Relaxed structures from a DFT study of an adlayer of SiCl on Si-terminated MnP-type RhSi(011) (axes b < a < c)

They can include metastable forms and reference structures, such as a clean host or a free molecule. Learned potentials proposed many of the starting structures, and made any amorphous part.

A slab (Cl8Rh48Si56), relaxed in rev-vdW-DF2 with the first 48 atoms held:
112
Lattice="13.2151 0 0 -5.5688 11.9845 0 0 0 25" pbc="T T F"
Si 12.645 1.027 6
Si 5.431 1.414 6
Si 7.949 4.023 6
Si 0.735 4.41 6
Si 3.253 7.019 6
Si 9.255 7.406 6
Si -1.443 10.016 6
Si 4.559 10.403 6
Rh 10.353 0.718 6.726
Rh 1.421 2.201 6.726
Rh 5.657 3.714 6.726
Rh 9.94 5.197 6.726
Rh 0.961 6.71 6.726
Rh 5.244 8.194 6.726
Rh -3.735 9.707 6.726
Rh 0.548 11.19 6.726
Rh 3.475 0.243 6.992
Rh 7.711 1.756 6.992
Rh -1.221 3.239 6.992
Rh 3.015 4.752 6.992
Rh 7.298 6.235 6.992
Rh -1.681 7.748 6.992
Rh 2.602 9.231 6.992
Rh 6.838 10.744 6.992
Si 3.701 2.543 7.718
Si 9.702 2.93 7.718
Si -0.995 5.539 7.718
Si 5.006 5.926 7.718
Si 7.524 8.535 7.718
Si 0.31 8.922 7.718
Si 2.828 11.531 7.718
Si -4.386 11.918 7.718
Si 0.161 2.173 8.795
Si 6.162 2.559 8.795
Si 8.68 5.169 8.795
Si 1.466 5.556 8.795
Si 3.984 8.165 8.795
Si -3.23 8.552 8.795
Si -0.712 11.161 8.795
Si 5.289 11.548 8.795
Rh 6.848 0.35 9.521
Rh 11.084 1.863 9.521
Rh 2.152 3.346 9.521
Rh 6.388 4.859 9.521
Rh -2.544 6.343 9.521
Rh 1.692 7.856 9.521
Rh 5.975 9.339 9.521
Rh -3.004 10.852 9.521
Rh 4.222 1.414 9.827
Rh 8.457 2.912 9.813
Rh -0.474 4.41 9.826
Rh 3.761 5.907 9.814
Rh 8.045 7.406 9.826
Rh -0.935 8.904 9.813
Rh 3.349 10.402 9.826
Rh 7.584 11.9 9.814
Si 9.122 0.72 10.486
Si 1.931 1.08 10.512
Si 4.425 3.716 10.488
Si 10.45 4.075 10.511
Si -0.27 6.711 10.486
Si 5.754 7.071 10.512
Si 8.249 9.708 10.486
Si 1.058 10.068 10.511
Si 11.653 0.769 11.535
Si 6.957 3.765 11.535
Si 2.261 6.76 11.535
Si -2.434 9.758 11.535
Si 5.639 0.391 11.618
Si 0.944 3.387 11.618
Si 9.461 6.382 11.618
Si 4.766 9.379 11.617
Rh 3.355 0.066 12.402
Rh -1.34 3.062 12.4
Rh 7.178 6.058 12.4
Rh 2.482 9.055 12.398
Rh 7.618 1.563 12.484
Rh 4.962 2.541 12.543
Rh 2.922 4.56 12.491
Rh 0.265 5.537 12.542
Rh -1.774 7.555 12.484
Rh 8.784 8.533 12.541
Rh 6.745 10.551 12.485
Rh 4.089 11.529 12.541
Rh 0.682 1.093 12.668
Rh 9.2 4.089 12.669
Rh 4.504 7.086 12.669
Rh -0.192 10.082 12.669
Si 9.932 1.859 13.223
Si 2.701 2.265 13.229
Si 5.236 4.855 13.223
Si -1.995 5.261 13.227
Si 0.539 7.851 13.222
Si 6.525 8.257 13.228
Si -4.157 10.847 13.223
Si 1.829 11.254 13.227
Si 6.594 2.677 14.319
Si 1.893 5.678 14.322
Si -2.799 8.669 14.318
Si 5.721 11.666 14.318
Si 12.317 1.818 14.365
Si 7.62 4.814 14.366
Si 2.923 7.814 14.364
Si -1.771 10.806 14.367
Cl 6.533 1.9 16.238
Cl 1.818 4.917 16.246
Cl -2.863 7.894 16.238
Cl 5.657 10.893 16.239
Cl -0.772 2.632 16.258
Cl 7.739 5.63 16.259
Cl 3.038 8.636 16.255
Cl -1.65 11.62 16.26

A slab (Cl8Rh48Si56), relaxed in rev-vdW-DF2 with the first 48 atoms held:
112
Lattice="13.2151 0 0 -5.5688 11.9845 0 0 0 25" pbc="T T F"
Si 12.645 1.027 6
Si 5.431 1.414 6
Si 7.949 4.023 6
Si 0.735 4.41 6
Si 3.253 7.019 6
Si 9.255 7.406 6
Si -1.443 10.016 6
Si 4.559 10.403 6
Rh 10.353 0.718 6.726
Rh 1.421 2.201 6.726
Rh 5.657 3.714 6.726
Rh 9.94 5.197 6.726
Rh 0.961 6.71 6.726
Rh 5.244 8.194 6.726
Rh -3.735 9.707 6.726
Rh 0.548 11.19 6.726
Rh 3.475 0.243 6.992
Rh 7.711 1.756 6.992
Rh -1.221 3.239 6.992
Rh 3.015 4.752 6.992
Rh 7.298 6.235 6.992
Rh -1.681 7.748 6.992
Rh 2.602 9.231 6.992
Rh 6.838 10.744 6.992
Si 3.701 2.543 7.718
Si 9.702 2.93 7.718
Si -0.995 5.539 7.718
Si 5.006 5.926 7.718
Si 7.524 8.535 7.718
Si 0.31 8.922 7.718
Si 2.828 11.531 7.718
Si -4.386 11.918 7.718
Si 0.161 2.173 8.795
Si 6.162 2.559 8.795
Si 8.68 5.169 8.795
Si 1.466 5.556 8.795
Si 3.984 8.165 8.795
Si -3.23 8.552 8.795
Si -0.712 11.161 8.795
Si 5.289 11.548 8.795
Rh 6.848 0.35 9.521
Rh 11.084 1.863 9.521
Rh 2.152 3.346 9.521
Rh 6.388 4.859 9.521
Rh -2.544 6.343 9.521
Rh 1.692 7.856 9.521
Rh 5.975 9.339 9.521
Rh -3.004 10.852 9.521
Rh 4.215 1.396 9.784
Rh 8.458 2.943 9.782
Rh -0.468 4.413 9.809
Rh 3.76 5.905 9.818
Rh 8.02 7.375 9.786
Rh -0.94 8.919 9.813
Rh 3.352 10.407 9.812
Rh 7.587 11.894 9.819
Si 9.088 0.747 10.494
Si 1.935 1.079 10.488
Si 4.437 3.698 10.479
Si 10.457 4.087 10.478
Si -0.28 6.724 10.482
Si 5.758 7.059 10.515
Si 1.056 10.089 10.493
Si 8.269 9.67 10.553
Si 11.63 0.77 11.527
Si 2.253 6.778 11.54
Si 5.646 0.451 11.647
Si 0.937 3.408 11.608
Si 6.986 3.761 11.641
Si 9.449 6.431 11.561
Si 4.747 9.386 11.595
Si -2.442 9.773 11.607
Rh 3.362 0.103 12.373
Rh 7.687 1.531 12.355
Rh -1.346 3.049 12.367
Rh -1.773 7.544 12.402
Rh 2.471 9.061 12.379
Rh 6.749 10.555 12.442
Rh 4.953 2.643 12.511
Rh 9.208 4.079 12.545
Rh 2.908 4.594 12.486
Rh 0.267 5.547 12.511
Rh 4.116 11.521 12.509
Rh 0.668 1.114 12.629
Rh 7.225 6.118 12.553
Rh -0.199 10.064 12.627
Rh 4.509 7.124 12.673
Rh 8.863 8.612 12.712
Si 5.255 4.881 13.132
Si 2.691 2.292 13.155
Si -1.982 5.229 13.186
Si 6.51 8.313 13.179
Si 1.819 11.298 13.153
Si 9.878 1.883 13.266
Si 0.503 7.865 13.279
Si -4.183 10.949 13.294
Si 12.299 1.823 14.338
Si 8.748 5.649 14.336
Si 1.86 5.716 14.311
Si 5.7 11.671 14.291
Si 2.889 7.85 14.362
Si -1.514 10.94 14.379
Si -2.766 7.332 14.567
Si -3.373 9.556 15.038
Cl 4.661 0.105 16.003
Cl -0.777 2.644 16.223
Cl 1.795 4.936 16.222
Cl 8.094 4.968 16.187
Cl -1.434 6.896 16.168
Cl 5.496 10.932 16.208
Cl 2.945 8.665 16.257
Cl -4.342 9.82 16.851

A slab (Cl8Rh48Si56), relaxed in rev-vdW-DF2 with the first 48 atoms held:
112
Lattice="13.2151 0 0 -5.5688 11.9845 0 0 0 25" pbc="T T F"
Si 12.645 1.027 6
Si 5.431 1.414 6
Si 7.949 4.023 6
Si 0.735 4.41 6
Si 3.253 7.019 6
Si 9.255 7.406 6
Si -1.443 10.016 6
Si 4.559 10.403 6
Rh 10.353 0.718 6.726
Rh 1.421 2.201 6.726
Rh 5.657 3.714 6.726
Rh 9.94 5.197 6.726
Rh 0.961 6.71 6.726
Rh 5.244 8.194 6.726
Rh -3.735 9.707 6.726
Rh 0.548 11.19 6.726
Rh 3.475 0.243 6.992
Rh 7.711 1.756 6.992
Rh -1.221 3.239 6.992
Rh 3.015 4.752 6.992
Rh 7.298 6.235 6.992
Rh -1.681 7.748 6.992
Rh 2.602 9.231 6.992
Rh 6.838 10.744 6.992
Si 3.701 2.543 7.718
Si 9.702 2.93 7.718
Si -0.995 5.539 7.718
Si 5.006 5.926 7.718
Si 7.524 8.535 7.718
Si 0.31 8.922 7.718
Si 2.828 11.531 7.718
Si -4.386 11.918 7.718
Si 0.161 2.173 8.795
Si 6.162 2.559 8.795
Si 8.68 5.169 8.795
Si 1.466 5.556 8.795
Si 3.984 8.165 8.795
Si -3.23 8.552 8.795
Si -0.712 11.161 8.795
Si 5.289 11.548 8.795
Rh 6.848 0.35 9.521
Rh 11.084 1.863 9.521
Rh 2.152 3.346 9.521
Rh 6.388 4.859 9.521
Rh -2.544 6.343 9.521
Rh 1.692 7.856 9.521
Rh 5.975 9.339 9.521
Rh -3.004 10.852 9.521
Rh 4.215 1.397 9.784
Rh 8.448 2.936 9.777
Rh -0.469 4.408 9.829
Rh 3.75 5.897 9.816
Rh 8.065 7.417 9.788
Rh -0.94 8.895 9.799
Rh 3.36 10.413 9.82
Rh 7.575 11.898 9.809
Si 9.095 0.74 10.5
Si 1.933 1.087 10.47
Si 4.418 3.699 10.505
Si 10.465 4.081 10.502
Si -0.294 6.709 10.492
Si 5.761 7.079 10.457
Si 8.236 9.711 10.476
Si 1.053 10.085 10.477
Si 11.649 0.758 11.544
Si 2.227 6.728 11.528
Si -2.431 9.736 11.523
Si 5.638 0.448 11.644
Si 0.92 3.401 11.625
Si 6.912 3.714 11.648
Si 9.499 6.315 11.635
Si 4.772 9.36 11.624
Rh 7.163 6.1 12.219
Rh 3.347 0.068 12.335
Rh 2.458 9.059 12.328
Rh 7.678 1.492 12.358
Rh -1.344 3.068 12.431
Rh 4.926 2.614 12.513
Rh 9.136 3.998 12.495
Rh -1.789 7.552 12.488
Rh 8.813 8.521 12.494
Rh 6.748 10.489 12.535
Rh 4.134 11.51 12.546
Rh 0.665 1.04 12.59
Rh 2.87 4.559 12.555
Rh 0.238 5.549 12.557
Rh 4.461 7.054 12.556
Rh -0.211 10.068 12.617
Si 9.897 1.862 13.2
Si 2.657 2.256 13.159
Si 0.534 7.861 13.204
Si -4.149 10.821 13.224
Si 1.813 11.272 13.155
Si 5.253 4.852 13.328
Si 6.521 8.186 13.272
Si -2.022 5.276 13.42
Si -0.828 1.789 14.334
Si 1.826 5.735 14.339
Si 2.961 7.824 14.283
Si -2.806 8.706 14.305
Si -1.735 10.837 14.315
Si 5.736 11.667 14.337
Si 7.169 5.553 14.528
Si 9.355 4.746 14.786
Cl 6.653 7.575 15.541
Cl -1.435 11.75 16.146
Cl -0.293 2.409 16.224
Cl 3.137 8.669 16.159
Cl 1.693 5.144 16.316
Cl -3.035 8.003 16.252
Cl 5.665 10.959 16.285
Cl 9.519 3.391 16.367

A slab (Cl10Rh48Si58), relaxed in rev-vdW-DF2 with the first 48 atoms held:
116
Lattice="13.2151 0 0 -5.5688 11.9845 0 0 0 25" pbc="T T F"
Si 12.645 1.027 6
Si 5.431 1.414 6
Si 7.949 4.023 6
Si 0.735 4.41 6
Si 3.253 7.019 6
Si 9.255 7.406 6
Si -1.443 10.016 6
Si 4.559 10.403 6
Rh 10.353 0.718 6.726
Rh 1.421 2.201 6.726
Rh 5.657 3.714 6.726
Rh 9.94 5.197 6.726
Rh 0.961 6.71 6.726
Rh 5.244 8.194 6.726
Rh -3.735 9.707 6.726
Rh 0.548 11.19 6.726
Rh 3.475 0.243 6.992
Rh 7.711 1.756 6.992
Rh -1.221 3.239 6.992
Rh 3.015 4.752 6.992
Rh 7.298 6.235 6.992
Rh -1.681 7.748 6.992
Rh 2.602 9.231 6.992
Rh 6.838 10.744 6.992
Si 3.701 2.543 7.718
Si 9.702 2.93 7.718
Si -0.995 5.539 7.718
Si 5.006 5.926 7.718
Si 7.524 8.535 7.718
Si 0.31 8.922 7.718
Si 2.828 11.531 7.718
Si -4.386 11.918 7.718
Si 0.161 2.173 8.795
Si 6.162 2.559 8.795
Si 8.68 5.169 8.795
Si 1.466 5.556 8.795
Si 3.984 8.165 8.795
Si -3.23 8.552 8.795
Si -0.712 11.161 8.795
Si 5.289 11.548 8.795
Rh 6.848 0.35 9.521
Rh 11.084 1.863 9.521
Rh 2.152 3.346 9.521
Rh 6.388 4.859 9.521
Rh -2.544 6.343 9.521
Rh 1.692 7.856 9.521
Rh 5.975 9.339 9.521
Rh -3.004 10.852 9.521
Rh 4.235 1.417 9.815
Rh 8.447 2.905 9.8
Rh -0.476 4.406 9.823
Rh 3.761 5.91 9.809
Rh 8.047 7.404 9.831
Rh -0.933 8.919 9.825
Rh 3.345 10.405 9.823
Rh 7.582 11.897 9.818
Si 9.1 0.729 10.489
Si 1.955 1.071 10.463
Si 4.434 3.707 10.479
Si 10.442 4.07 10.534
Si -0.274 6.714 10.474
Si 5.756 7.078 10.497
Si 8.254 9.701 10.522
Si 1.054 10.085 10.518
Si 11.623 0.76 11.524
Si 2.25 6.777 11.53
Si 5.669 0.417 11.638
Si 0.946 3.374 11.596
Si 7.005 3.78 11.558
Si 9.466 6.379 11.631
Si 4.745 9.397 11.604
Si -2.448 9.743 11.591
Rh 3.365 0.069 12.376
Rh -1.316 3.035 12.391
Rh 2.92 4.551 12.448
Rh 7.166 6.097 12.411
Rh -1.751 7.518 12.398
Rh 2.47 9.068 12.408
Rh 0.308 5.528 12.507
Rh 6.709 10.557 12.483
Rh 4.074 11.552 12.532
Rh 0.678 1.073 12.565
Rh 7.631 1.609 12.59
Rh 4.978 2.568 12.568
Rh 4.478 7.11 12.629
Rh 8.799 8.564 12.604
Rh 9.215 4.105 12.673
Rh -0.195 10.077 12.68
Si 5.207 4.877 13.09
Si 2.704 2.249 13.177
Si -1.898 5.194 13.243
Si 6.493 8.284 13.215
Si -4.178 10.902 13.193
Si 1.811 11.27 13.231
Si 9.949 1.872 13.271
Si 0.521 7.857 13.27
Si -0.805 1.741 14.331
Si 1.907 5.675 14.299
Si 5.654 11.672 14.333
Si 6.672 2.864 14.354
Si 2.919 7.812 14.363
Si -1.701 10.822 14.384
Si 7.325 5.164 14.595
Si -2.484 7.325 14.657
Si -3.561 9.346 14.894
Si 9.606 5.227 14.966
Cl -0.931 7.258 16.099
Cl -0.211 2.267 16.229
Cl 1.928 4.899 16.213
Cl 6.322 6.156 16.169
Cl -1.451 11.86 16.161
Cl 6.648 2.112 16.289
Cl 3.023 8.566 16.276
Cl 5.307 11.052 16.268
Cl 10.166 4.102 16.613
Cl 8.53 9.591 16.611

A slab (Cl10Rh48Si58), relaxed in rev-vdW-DF2 with the first 48 atoms held:
116
Lattice="13.2151 0 0 -5.5688 11.9845 0 0 0 25" pbc="T T F"
Si 12.645 1.027 6
Si 5.431 1.414 6
Si 7.949 4.023 6
Si 0.735 4.41 6
Si 3.253 7.019 6
Si 9.255 7.406 6
Si -1.443 10.016 6
Si 4.559 10.403 6
Rh 10.353 0.718 6.726
Rh 1.421 2.201 6.726
Rh 5.657 3.714 6.726
Rh 9.94 5.197 6.726
Rh 0.961 6.71 6.726
Rh 5.244 8.194 6.726
Rh -3.735 9.707 6.726
Rh 0.548 11.19 6.726
Rh 3.475 0.243 6.992
Rh 7.711 1.756 6.992
Rh -1.221 3.239 6.992
Rh 3.015 4.752 6.992
Rh 7.298 6.235 6.992
Rh -1.681 7.748 6.992
Rh 2.602 9.231 6.992
Rh 6.838 10.744 6.992
Si 3.701 2.543 7.718
Si 9.702 2.93 7.718
Si -0.995 5.539 7.718
Si 5.006 5.926 7.718
Si 7.524 8.535 7.718
Si 0.31 8.922 7.718
Si 2.828 11.531 7.718
Si -4.386 11.918 7.718
Si 0.161 2.173 8.795
Si 6.162 2.559 8.795
Si 8.68 5.169 8.795
Si 1.466 5.556 8.795
Si 3.984 8.165 8.795
Si -3.23 8.552 8.795
Si -0.712 11.161 8.795
Si 5.289 11.548 8.795
Rh 6.848 0.35 9.521
Rh 11.084 1.863 9.521
Rh 2.152 3.346 9.521
Rh 6.388 4.859 9.521
Rh -2.544 6.343 9.521
Rh 1.692 7.856 9.521
Rh 5.975 9.339 9.521
Rh -3.004 10.852 9.521
Rh 4.209 1.417 9.834
Rh 8.467 2.91 9.8
Rh -0.46 4.418 9.829
Rh 3.739 5.898 9.762
Rh 8.032 7.41 9.834
Rh -0.925 8.903 9.8
Rh 3.363 10.411 9.829
Rh 7.563 11.89 9.762
Si 9.147 0.722 10.517
Si 4.422 3.728 10.474
Si 10.463 4.075 10.507
Si -0.245 6.714 10.517
Si 8.245 9.72 10.474
Si 1.071 10.067 10.507
Si 1.884 1.084 10.6
Si 5.707 7.076 10.6
Si 7.023 3.814 11.511
Si -2.369 9.806 11.512
Si 5.655 0.426 11.594
Si 11.692 0.811 11.575
Si 9.478 6.419 11.594
Si 2.3 6.803 11.575
Si 0.988 3.431 11.651
Si 4.811 9.423 11.651
Rh 3.391 0.11 12.448
Rh 7.638 1.626 12.437
Rh -1.291 3.123 12.399
Rh 3.016 4.599 12.439
Rh 7.214 6.102 12.448
Rh -1.754 7.619 12.437
Rh 2.532 9.115 12.399
Rh 6.839 10.592 12.439
Rh 4.986 2.554 12.527
Rh 8.809 8.547 12.527
Rh 0.297 5.59 12.596
Rh 4.12 11.582 12.596
Rh 9.246 4.167 12.704
Rh -0.145 10.16 12.704
Rh 0.733 1.138 12.94
Rh 4.556 7.13 12.941
Si 5.343 4.842 13.151
Si -1.972 5.343 13.216
Si -4.05 10.834 13.151
Si 1.851 11.335 13.216
Si 9.942 1.967 13.255
Si 2.759 2.33 13.289
Si 0.55 7.959 13.255
Si 6.582 8.322 13.289
Si 6.604 2.696 14.298
Si -2.788 8.689 14.298
Si -0.916 2.103 14.44
Si 7.682 4.826 14.399
Si 2.907 8.096 14.44
Si -1.71 10.818 14.399
Si 3.285 5.65 14.557
Si 7.108 11.643 14.557
Si 10.428 0.232 14.8
Si 1.036 6.224 14.8
Cl 6.46 1.931 16.212
Cl -2.933 7.924 16.212
Cl -0.749 3 16.286
Cl 4.06 4.886 16.329
Cl 7.775 5.583 16.314
Cl 3.076 8.993 16.285
Cl 7.88 10.877 16.33
Cl -1.617 11.576 16.314
Cl 9.7 0.361 16.73
Cl 0.308 6.353 16.73

A slab (Cl10Rh48Si58), relaxed in rev-vdW-DF2 with the first 48 atoms held:
116
Lattice="13.2151 0 0 -5.5688 11.9845 0 0 0 25" pbc="T T F"
Si 12.645 1.027 6
Si 5.431 1.414 6
Si 7.949 4.023 6
Si 0.735 4.41 6
Si 3.253 7.019 6
Si 9.255 7.406 6
Si -1.443 10.016 6
Si 4.559 10.403 6
Rh 10.353 0.718 6.726
Rh 1.421 2.201 6.726
Rh 5.657 3.714 6.726
Rh 9.94 5.197 6.726
Rh 0.961 6.71 6.726
Rh 5.244 8.194 6.726
Rh -3.735 9.707 6.726
Rh 0.548 11.19 6.726
Rh 3.475 0.243 6.992
Rh 7.711 1.756 6.992
Rh -1.221 3.239 6.992
Rh 3.015 4.752 6.992
Rh 7.298 6.235 6.992
Rh -1.681 7.748 6.992
Rh 2.602 9.231 6.992
Rh 6.838 10.744 6.992
Si 3.701 2.543 7.718
Si 9.702 2.93 7.718
Si -0.995 5.539 7.718
Si 5.006 5.926 7.718
Si 7.524 8.535 7.718
Si 0.31 8.922 7.718
Si 2.828 11.531 7.718
Si -4.386 11.918 7.718
Si 0.161 2.173 8.795
Si 6.162 2.559 8.795
Si 8.68 5.169 8.795
Si 1.466 5.556 8.795
Si 3.984 8.165 8.795
Si -3.23 8.552 8.795
Si -0.712 11.161 8.795
Si 5.289 11.548 8.795
Rh 6.848 0.35 9.521
Rh 11.084 1.863 9.521
Rh 2.152 3.346 9.521
Rh 6.388 4.859 9.521
Rh -2.544 6.343 9.521
Rh 1.692 7.856 9.521
Rh 5.975 9.339 9.521
Rh -3.004 10.852 9.521
Rh -0.936 8.918 9.736
Rh 4.228 1.408 9.818
Rh 8.464 2.921 9.814
Rh -0.471 4.408 9.829
Rh 3.765 5.915 9.804
Rh 8.053 7.399 9.801
Rh 3.333 10.394 9.84
Rh 7.579 11.912 9.822
Si 9.119 0.721 10.471
Si 1.938 1.073 10.517
Si 4.426 3.714 10.477
Si 10.46 4.085 10.536
Si -0.27 6.73 10.466
Si 5.774 7.072 10.468
Si 8.237 9.716 10.463
Si 1.026 10.05 10.575
Si 6.962 3.751 11.534
Si 2.252 6.755 11.537
Si -2.426 9.746 11.546
Si 5.627 0.35 11.64
Si 11.655 0.815 11.551
Si 0.925 3.383 11.627
Si 4.74 9.386 11.611
Si 9.503 6.361 11.665
Rh -1.706 7.574 12.184
Rh 3.335 0.047 12.403
Rh 2.927 4.526 12.447
Rh 7.174 6.039 12.363
Rh 7.619 1.553 12.472
Rh 4.967 2.524 12.518
Rh -1.35 3.111 12.457
Rh 0.278 5.537 12.529
Rh 8.739 8.509 12.479
Rh 2.483 9.027 12.473
Rh 6.705 10.558 12.516
Rh 4.084 11.546 12.525
Rh 4.515 7.047 12.579
Rh 0.66 1.106 12.668
Rh 9.198 4.115 12.656
Rh -0.164 10.102 12.797
Si 9.933 1.886 13.211
Si 2.702 2.252 13.215
Si 5.235 4.835 13.217
Si 6.491 8.247 13.168
Si -4.175 10.823 13.171
Si 0.521 7.808 13.276
Si 1.853 11.254 13.259
Si -1.973 5.409 13.453
Si 6.581 2.664 14.309
Si 7.606 4.809 14.349
Si 1.873 5.607 14.302
Si 5.652 11.723 14.332
Si 12.314 1.854 14.385
Si 3.046 7.668 14.351
Si -2.004 10.718 14.438
Si -3.665 8.709 14.695
Si -0.659 8.686 15.072
Si -2.249 6.918 15.302
Cl 6.447 1.86 16.21
Cl 1.806 4.784 16.198
Cl 7.71 5.692 16.214
Cl -2.066 11.857 16.173
Cl -0.806 2.603 16.302
Cl 3.61 8.214 16.252
Cl 8.324 9.293 16.293
Cl 5.29 11.139 16.275
Cl 0.294 9.305 16.814
Cl -2.166 6.33 17.303

A slab (Cl12Rh48Si60), relaxed in rev-vdW-DF2 with the first 48 atoms held:
120
Lattice="13.2151 0 0 -5.5688 11.9845 0 0 0 25" pbc="T T F"
Si 12.645 1.027 6
Si 5.431 1.414 6
Si 7.949 4.023 6
Si 0.735 4.41 6
Si 3.253 7.019 6
Si 9.255 7.406 6
Si -1.443 10.016 6
Si 4.559 10.403 6
Rh 10.353 0.718 6.726
Rh 1.421 2.201 6.726
Rh 5.657 3.714 6.726
Rh 9.94 5.197 6.726
Rh 0.961 6.71 6.726
Rh 5.244 8.194 6.726
Rh -3.735 9.707 6.726
Rh 0.548 11.19 6.726
Rh 3.475 0.243 6.992
Rh 7.711 1.756 6.992
Rh -1.221 3.239 6.992
Rh 3.015 4.752 6.992
Rh 7.298 6.235 6.992
Rh -1.681 7.748 6.992
Rh 2.602 9.231 6.992
Rh 6.838 10.744 6.992
Si 3.701 2.543 7.718
Si 9.702 2.93 7.718
Si -0.995 5.539 7.718
Si 5.006 5.926 7.718
Si 7.524 8.535 7.718
Si 0.31 8.922 7.718
Si 2.828 11.531 7.718
Si -4.386 11.918 7.718
Si 0.161 2.173 8.795
Si 6.162 2.559 8.795
Si 8.68 5.169 8.795
Si 1.466 5.556 8.795
Si 3.984 8.165 8.795
Si -3.23 8.552 8.795
Si -0.712 11.161 8.795
Si 5.289 11.548 8.795
Rh 6.848 0.35 9.521
Rh 11.084 1.863 9.521
Rh 2.152 3.346 9.521
Rh 6.388 4.859 9.521
Rh -2.544 6.343 9.521
Rh 1.692 7.856 9.521
Rh 5.975 9.339 9.521
Rh -3.004 10.852 9.521
Rh 4.212 1.408 9.811
Rh 8.46 2.909 9.8
Rh -0.475 4.375 9.758
Rh 3.758 5.932 9.791
Rh 8.035 7.4 9.811
Rh -0.932 8.901 9.801
Rh 3.348 10.367 9.758
Rh 7.581 11.924 9.791
Si 4.412 3.729 10.433
Si 8.236 9.721 10.433
Si 9.123 0.693 10.473
Si 10.473 4.07 10.464
Si -0.269 6.685 10.473
Si 1.081 10.062 10.463
Si 1.898 1.093 10.583
Si 5.721 7.085 10.582
Si 6.956 3.762 11.5
Si -2.437 9.754 11.5
Si 5.612 0.376 11.591
Si 11.619 0.787 11.617
Si 9.436 6.368 11.591
Si 2.227 6.779 11.617
Si 0.943 3.307 11.671
Si 4.767 9.299 11.671
Rh 2.911 4.534 12.292
Rh 6.736 10.527 12.293
Rh 3.354 0.095 12.376
Rh 7.593 1.534 12.429
Rh -1.357 3.085 12.37
Rh 0.269 5.551 12.435
Rh 7.178 6.087 12.376
Rh -1.799 7.526 12.43
Rh 2.466 9.077 12.37
Rh 4.092 11.543 12.435
Rh 4.99 2.561 12.478
Rh 9.163 4.066 12.541
Rh 8.813 8.552 12.478
Rh -0.229 10.058 12.54
Rh 0.64 0.998 12.821
Rh 4.463 6.989 12.82
Si 5.304 4.819 13.206
Si -2.024 5.272 13.215
Si -4.091 10.812 13.203
Si 1.799 11.264 13.213
Si 9.83 1.858 13.299
Si 0.438 7.851 13.3
Si 2.822 2.319 13.354
Si 6.645 8.311 13.354
Si 6.593 2.688 14.264
Si 7.713 4.792 14.296
Si 2.914 5.732 14.332
Si -2.801 8.681 14.265
Si -1.679 10.783 14.295
Si 6.736 11.724 14.333
Si -0.816 3.09 14.656
Si 3.006 9.083 14.657
Si 1.262 2.187 14.981
Si 5.083 8.177 14.98
Si 10.928 1.408 15.296
Si 1.536 7.4 15.296
Cl -1.623 5.025 15.553
Cl 2.203 11.018 15.555
Cl 3.588 4.589 15.997
Cl 7.411 10.581 15.998
Cl 6.411 2.061 16.224
Cl 8.084 5.408 16.222
Cl -2.979 8.054 16.226
Cl -1.308 11.401 16.22
Cl 1.505 1.419 16.879
Cl 5.328 7.409 16.877
Cl 10.208 1.1 17.205
Cl 0.817 7.091 17.205
